Relaxed structures from a DFT study of these cases:
- the reaction Cu* + 2 Cl* + TMEDA(g) → Cu vacancy + CuCl2(TMEDA)(g) (TMEDA = tetramethylethylenediamine) at a top Cu atom (originally bonded to 4 Cl) on CuCl2(001)
- the etch reaction CuCl2(s) + TMEDA(g) → CuCl2(TMEDA)(g) (TMEDA = tetramethylethylenediamine) of bulk CuCl2 (C2/m)
- a top Cu atom (originally bonded to 4 Cl) carrying 1 TMEDA (TMEDA = tetramethylethylenediamine) on CuCl2(001)
- the reaction Cu* + 2 Cl* → Cu vacancy + CuCl2(g) at a top Cu atom (originally bonded to 4 Cl) on CuCl2(001)
- the reaction Cu* + TMEDA(g) → Cu(TMEDA)* (TMEDA = tetramethylethylenediamine) at a top Cu atom (originally bonded to 4 Cl) on CuCl2(001)
- the reaction Cu(TMEDA)* + 2 Cl* → Cu vacancy + CuCl2(TMEDA)(g) (TMEDA = tetramethylethylenediamine) at a top Cu atom (originally bonded to 4 Cl) on CuCl2(001)

They can include metastable forms and reference structures, such as a clean host or a free molecule. Learned potentials proposed many of the starting structures, and made any amorphous part.

A slab (C6Cl60Cu30H16N2, net moment 30 μB), relaxed in r2SCAN+rVV10 with the first 30 atoms held:
114
Lattice="13.0369 0 0 -2.5868 12.7777 0 0 0 27.5" pbc="T T F"
Cl 9.778 0.508 6
Cl 6.129 1.36 6
Cl 2.48 2.212 6.001
Cl 11.868 3.064 6
Cl 8.219 3.916 6
Cl 4.57 4.767 6.001
Cl 0.921 5.619 6
Cl 10.309 6.471 6
Cl 6.66 7.323 6.001
Cl 3.011 8.175 6
Cl -0.638 9.027 6
Cl 8.75 9.879 6
Cl 5.101 10.73 6
Cl 1.452 11.582 6
Cl -2.197 12.434 6.001
Cu 4.473 0.582 7.36
Cu 0.824 1.434 7.36
Cu 10.212 2.286 7.36
Cu 6.563 3.138 7.36
Cu 2.914 3.989 7.36
Cu -0.735 4.841 7.36
Cu 8.653 5.693 7.36
Cu 5.004 6.545 7.36
Cu 1.355 7.397 7.36
Cu 10.743 8.249 7.36
Cu 7.094 9.1 7.36
Cu 3.445 9.952 7.36
Cu -0.204 10.804 7.36
Cu 9.184 11.656 7.36
Cu 5.535 12.508 7.36
Cl 12.202 0.66 8.717
Cl 8.554 1.508 8.718
Cl 4.905 2.359 8.718
Cl 1.256 3.212 8.719
Cl 10.644 4.065 8.718
Cl 6.993 4.915 8.718
Cl 3.35 5.764 8.72
Cl -0.3 6.617 8.719
Cl 9.088 7.471 8.715
Cl 5.446 8.315 8.724
Cl 1.791 9.172 8.72
Cl -1.86 10.028 8.716
Cl 7.526 10.883 8.714
Cl 3.88 11.729 8.719
Cl 0.229 12.583 8.718
Cl 4.859 0.263 11.729
Cl 1.227 1.107 11.715
Cl 10.566 1.99 11.724
Cl 6.944 2.793 11.736
Cl -0.389 4.528 11.734
Cl 8.944 5.44 11.716
Cl 11.181 7.92 11.716
Cl 0.197 10.489 11.719
Cl 9.62 11.34 11.71
Cl 5.935 12.176 11.743
Cl 3.305 3.652 11.769
Cl 1.752 7.038 11.761
Cl 7.626 8.772 11.77
Cl 3.839 9.607 11.777
Cl 5.393 6.173 11.956
Cu 7.146 4.746 12.923
Cu 9.276 7.366 12.885
Cu 12.588 0.342 13.05
Cu -1.479 9.727 13.05
Cu 8.92 1.201 13.088
Cu 5.269 2.046 13.076
Cu 1.617 2.881 13.075
Cu 10.991 3.757 13.094
Cu 0.023 6.325 13.071
Cu 2.168 8.843 13.081
Cu 7.931 10.552 13.054
Cu 4.285 11.38 13.09
Cu 0.605 12.275 13.07
Cu 3.679 5.443 13.157
Cl -0.031 2.097 14.436
Cl 0.487 8.091 14.45
Cl 9.926 8.93 14.435
Cl 2.579 10.646 14.44
Cl -1.029 11.479 14.449
Cl 8.361 12.351 14.415
Cl 7.283 0.385 14.465
Cl 3.647 1.247 14.469
Cl 9.362 2.963 14.466
Cl 5.748 3.791 14.48
Cl 2.014 4.613 14.479
Cl 11.441 5.52 14.456
Cl 7.838 6.393 14.509
Cl 6.306 9.923 14.549
Cl 3.868 7.156 14.71
Cu 6.015 7.715 14.998
H 4.32 9.554 16.262
H 1.838 9.342 16.845
H 5.316 5.558 16.937
H 7.087 5.652 16.93
N 6.092 7.513 17.027
H 8.182 7.733 16.991
H 2.988 11.739 17.043
H 7.295 9.248 17.187
C 4.541 9.481 17.338
C 6.179 6.073 17.354
H 4.065 7.388 17.433
C 7.323 8.199 17.471
H 5.384 10.145 17.535
C 4.883 8.051 17.707
C 2.164 9.259 17.893
H 2.257 8.202 18.138
N 3.414 9.961 18.12
C 3.265 11.402 18.054
H 4.203 11.884 18.328
H 6.193 5.948 18.442
H 1.392 9.691 18.528
H 7.421 8.109 18.559
H 2.484 11.718 18.745
H 5.039 7.973 18.793

A slab (C6Cl60Cu30H16N2, net moment 30 μB), relaxed in r2SCAN+rVV10 with the first 30 atoms held:
114
Lattice="13.0369 0 0 -2.5868 12.7777 0 0 0 27.5" pbc="T T F"
Cl 9.778 0.508 6
Cl 6.129 1.36 6
Cl 2.48 2.212 6.001
Cl 11.868 3.064 6
Cl 8.219 3.916 6
Cl 4.57 4.767 6.001
Cl 0.921 5.619 6
Cl 10.309 6.471 6
Cl 6.66 7.323 6.001
Cl 3.011 8.175 6
Cl -0.638 9.027 6
Cl 8.75 9.879 6
Cl 5.101 10.73 6
Cl 1.452 11.582 6
Cl -2.197 12.434 6.001
Cu 4.473 0.582 7.36
Cu 0.824 1.434 7.36
Cu 10.212 2.286 7.36
Cu 6.563 3.138 7.36
Cu 2.914 3.989 7.36
Cu -0.735 4.841 7.36
Cu 8.653 5.693 7.36
Cu 5.004 6.545 7.36
Cu 1.355 7.397 7.36
Cu 10.743 8.249 7.36
Cu 7.094 9.1 7.36
Cu 3.445 9.952 7.36
Cu -0.204 10.804 7.36
Cu 9.184 11.656 7.36
Cu 5.535 12.508 7.36
Cl 12.201 0.661 8.716
Cl 8.553 1.509 8.718
Cl 4.904 2.359 8.718
Cl 1.256 3.213 8.719
Cl 10.644 4.065 8.718
Cl 6.993 4.916 8.718
Cl 3.35 5.765 8.722
Cl -0.299 6.618 8.72
Cl 9.089 7.471 8.715
Cl 5.445 8.315 8.724
Cl 1.79 9.173 8.721
Cl -1.861 10.029 8.717
Cl 7.524 10.884 8.713
Cl 3.879 11.729 8.719
Cl 0.229 12.583 8.718
Cl 4.852 0.284 11.731
Cl 1.22 1.124 11.709
Cl 10.558 2.007 11.722
Cl 6.938 2.815 11.739
Cl -0.391 4.542 11.732
Cl 8.938 5.457 11.717
Cl 11.195 7.929 11.72
Cl 7.643 8.781 11.743
Cl 0.196 10.506 11.723
Cl 9.615 11.358 11.7
Cl 5.925 12.193 11.738
Cl 3.303 3.681 11.773
Cl 1.747 7.057 11.771
Cl 3.827 9.624 11.773
Cl 5.391 6.217 12.004
Cu 7.148 4.76 12.936
Cu 9.272 7.384 12.878
Cu 12.582 0.354 13.045
Cu 7.926 10.56 13.036
Cu 8.915 1.214 13.083
Cu 5.262 2.069 13.076
Cu 1.61 2.897 13.071
Cu 10.989 3.772 13.092
Cu 0.016 6.338 13.073
Cu 2.164 8.863 13.088
Cu -1.475 9.737 13.055
Cu 4.281 11.392 13.092
Cu 0.597 12.295 13.069
Cu 3.667 5.463 13.179
Cl -0.042 2.108 14.431
Cl 9.919 8.947 14.428
Cl 2.572 10.668 14.444
Cl 8.351 12.356 14.405
Cl 7.281 0.4 14.462
Cl 3.634 1.27 14.461
Cl 9.358 2.975 14.461
Cl 5.744 3.806 14.491
Cl 2.003 4.62 14.488
Cl 11.433 5.535 14.457
Cl 7.845 6.404 14.521
Cl 0.477 8.111 14.45
Cl 6.296 9.913 14.519
Cl -1.03 11.491 14.453
Cl 3.836 7.176 14.741
Cu 5.995 7.695 14.979
H 4.324 9.578 16.266
H 7.056 5.635 16.919
H 1.837 9.487 16.892
H 5.283 5.564 16.955
N 6.087 7.51 17.013
H 8.181 7.69 16.981
H 7.32 9.227 17.121
H 3.085 11.811 17.105
C 4.566 9.501 17.336
C 6.16 6.072 17.352
H 4.06 7.414 17.441
C 7.329 8.187 17.44
H 5.426 10.149 17.515
C 4.891 8.067 17.702
C 2.192 9.344 17.924
H 2.264 8.275 18.117
N 3.468 10.001 18.148
C 3.362 11.447 18.107
H 6.189 5.957 18.442
H 4.317 11.895 18.382
H 7.42 8.131 18.531
H 1.451 9.765 18.604
H 5.059 7.99 18.786
H 2.598 11.773 18.814

A slab (C6Cl60Cu30H16N2, net moment 30 μB), relaxed in r2SCAN+rVV10 with the first 30 atoms held:
114
Lattice="13.0369 0 0 -2.5868 12.7777 0 0 0 27.5" pbc="T T F"
Cl 9.778 0.508 6
Cl 6.129 1.36 6
Cl 2.48 2.212 6.001
Cl 11.868 3.064 6
Cl 8.219 3.916 6
Cl 4.57 4.767 6.001
Cl 0.921 5.619 6
Cl 10.309 6.471 6
Cl 6.66 7.323 6.001
Cl 3.011 8.175 6
Cl -0.638 9.027 6
Cl 8.75 9.879 6
Cl 5.101 10.73 6
Cl 1.452 11.582 6
Cl -2.197 12.434 6.001
Cu 4.473 0.582 7.36
Cu 0.824 1.434 7.36
Cu 10.212 2.286 7.36
Cu 6.563 3.138 7.36
Cu 2.914 3.989 7.36
Cu -0.735 4.841 7.36
Cu 8.653 5.693 7.36
Cu 5.004 6.545 7.36
Cu 1.355 7.397 7.36
Cu 10.743 8.249 7.36
Cu 7.094 9.1 7.36
Cu 3.445 9.952 7.36
Cu -0.204 10.804 7.36
Cu 9.184 11.656 7.36
Cu 5.535 12.508 7.36
Cl 12.204 0.66 8.719
Cl 8.555 1.509 8.719
Cl 4.904 2.36 8.718
Cl 1.26 3.209 8.723
Cl 10.649 4.061 8.723
Cl 6.993 4.915 8.718
Cl 3.346 5.765 8.719
Cl -0.296 6.614 8.724
Cl 9.093 7.465 8.712
Cl 5.444 8.318 8.722
Cl 1.789 9.172 8.72
Cl -1.861 10.027 8.718
Cl 7.517 10.893 8.704
Cl 3.877 11.73 8.719
Cl 0.228 12.582 8.719
Cl 7.745 8.796 11.568
Cl 4.847 0.26 11.716
Cl 6.953 2.795 11.716
Cl 8.95 5.437 11.741
Cl 3.765 9.633 11.75
Cl 0.176 10.5 11.733
Cl 9.634 11.385 11.71
Cl 1.21 1.153 11.778
Cl 10.559 1.993 11.773
Cl 3.284 3.695 11.836
Cl -0.396 4.531 11.804
Cl 1.756 7.026 11.835
Cl 11.205 7.903 11.756
Cl 5.926 12.165 11.757
Cl 5.346 6.185 11.865
Cu 7.064 4.812 12.83
Cu 9.252 7.405 12.862
Cu 5.238 2.067 13.018
Cu 7.952 10.487 12.98
Cu 12.577 0.344 13.104
Cu 8.913 1.187 13.115
Cu 10.969 3.766 13.145
Cu 0.026 6.32 13.148
Cu -1.463 9.719 13.081
Cu 4.255 11.372 13.086
Cu 0.606 12.275 13.079
Cu 1.615 2.916 13.159
Cu 3.717 5.518 13.223
Cu 2.212 8.81 13.163
Cl 6.241 9.656 14.278
Cl 5.738 3.804 14.413
Cl 7.712 6.544 14.418
Cl 9.909 8.952 14.442
Cl 8.317 12.267 14.422
Cl 7.295 0.35 14.488
Cl 3.661 1.252 14.463
Cl -0.046 2.094 14.505
Cl 9.336 2.954 14.505
Cl 11.416 5.524 14.517
Cl 0.502 8.087 14.514
Cl 2.577 10.648 14.469
Cl -1.031 11.487 14.464
Cl 2.055 4.654 14.56
Cl 4.039 7.213 14.776
Cu 6.237 7.819 15.71
H 5.038 10.787 16.259
H 7.271 4.681 16.37
H 4.926 5.031 16.534
H 7.355 10.577 16.498
H 3.936 9.541 16.863
H 8.411 5.85 17.051
C 4.835 10.113 17.085
C 7.454 5.356 17.201
N 6.372 6.359 17.291
N 5.974 9.191 17.271
C 5.084 5.641 17.418
C 7.225 9.973 17.392
H 4.254 6.338 17.492
H 8.085 9.312 17.488
H 4.688 10.698 18.001
H 7.479 4.778 18.132
H 5.116 4.999 18.306
H 7.166 10.627 18.271
C 6.619 7.179 18.496
H 7.672 7.464 18.492
H 4.685 8.108 18.497
C 5.737 8.395 18.49
H 6.444 6.577 19.397
H 5.916 9.012 19.38

A slab (C6Cl60Cu30H16N2, net moment 30 μB), relaxed in r2SCAN+rVV10 with the first 30 atoms held:
114
Lattice="13.0369 0 0 -2.5868 12.7777 0 0 0 27.5" pbc="T T F"
Cl 9.778 0.508 6
Cl 6.129 1.36 6
Cl 2.48 2.212 6.001
Cl 11.868 3.064 6
Cl 8.219 3.916 6
Cl 4.57 4.767 6.001
Cl 0.921 5.619 6
Cl 10.309 6.471 6
Cl 6.66 7.323 6.001
Cl 3.011 8.175 6
Cl -0.638 9.027 6
Cl 8.75 9.879 6
Cl 5.101 10.73 6
Cl 1.452 11.582 6
Cl -2.197 12.434 6.001
Cu 4.473 0.582 7.36
Cu 0.824 1.434 7.36
Cu 10.212 2.286 7.36
Cu 6.563 3.138 7.36
Cu 2.914 3.989 7.36
Cu -0.735 4.841 7.36
Cu 8.653 5.693 7.36
Cu 5.004 6.545 7.36
Cu 1.355 7.397 7.36
Cu 10.743 8.249 7.36
Cu 7.094 9.1 7.36
Cu 3.445 9.952 7.36
Cu -0.204 10.804 7.36
Cu 9.184 11.656 7.36
Cu 5.535 12.508 7.36
Cl 12.207 0.655 8.722
Cl 8.561 1.504 8.723
Cl 4.908 2.358 8.719
Cl 1.256 3.21 8.72
Cl 10.65 4.06 8.724
Cl 7.004 4.909 8.715
Cl 3.338 5.77 8.71
Cl -0.299 6.617 8.721
Cl 9.09 7.469 8.719
Cl 5.446 8.316 8.723
Cl 1.788 9.174 8.719
Cl -1.859 10.026 8.72
Cl 7.529 10.881 8.716
Cl 3.881 11.731 8.718
Cl 0.23 12.582 8.72
Cl 5.442 6.002 11.64
Cl 4.845 0.267 11.731
Cl 3.275 3.627 11.716
Cl 3.765 9.719 11.73
Cl 0.173 10.501 11.732
Cl 1.185 1.124 11.754
Cl 10.573 2.011 11.789
Cl 6.985 2.777 11.766
Cl -0.386 4.555 11.774
Cl 8.974 5.432 11.78
Cl 1.755 7.082 11.77
Cl 11.147 7.923 11.756
Cl 7.592 8.804 11.797
Cl 9.576 11.357 11.779
Cl 5.949 12.191 11.806
Cu 7.128 4.777 12.93
Cu 9.215 7.37 12.927
Cu 3.797 5.46 12.999
Cu -1.504 9.744 13.049
Cu 12.565 0.366 13.116
Cu 8.895 1.247 13.126
Cu 5.27 2.041 13.07
Cu 1.628 2.916 13.089
Cu 10.99 3.799 13.14
Cu 0.059 6.339 13.116
Cu 2.208 8.867 13.115
Cu 7.864 10.557 13.108
Cu 4.275 11.404 13.138
Cu 0.6 12.279 13.081
Cl 4.197 7.334 14.327
Cl 5.703 3.804 14.443
Cl 2.125 4.718 14.419
Cl 7.267 0.424 14.503
Cl 3.629 1.262 14.463
Cl -0.001 2.138 14.486
Cl 9.366 2.994 14.517
Cl 11.469 5.549 14.512
Cl 7.66 6.449 14.504
Cl 0.56 8.084 14.503
Cl 9.927 8.936 14.452
Cl 2.592 10.653 14.503
Cl -1.034 11.48 14.462
Cl 8.347 12.336 14.492
Cl 6.16 9.906 14.575
Cu 5.948 7.925 15.743
H 3.906 5.489 16.261
H 8.481 9.966 16.302
H 2.983 7.649 16.547
H 9.072 7.713 16.589
H 5.455 5.054 17
C 4.534 5.617 17.137
H 7.053 10.638 17.092
C 7.847 9.901 17.179
N 4.852 7.047 17.316
N 7.27 8.544 17.284
H 8.019 6.55 17.377
C 8.381 7.575 17.415
C 3.591 7.817 17.431
H 3.8 8.884 17.508
H 4.001 5.244 18.02
H 8.447 10.101 18.076
H 3.044 7.486 18.321
H 8.906 7.75 18.361
H 5.729 9.359 18.429
C 5.654 7.213 18.545
C 6.413 8.509 18.487
H 6.341 6.37 18.617
H 5.003 7.18 19.426
H 7.029 8.64 19.386
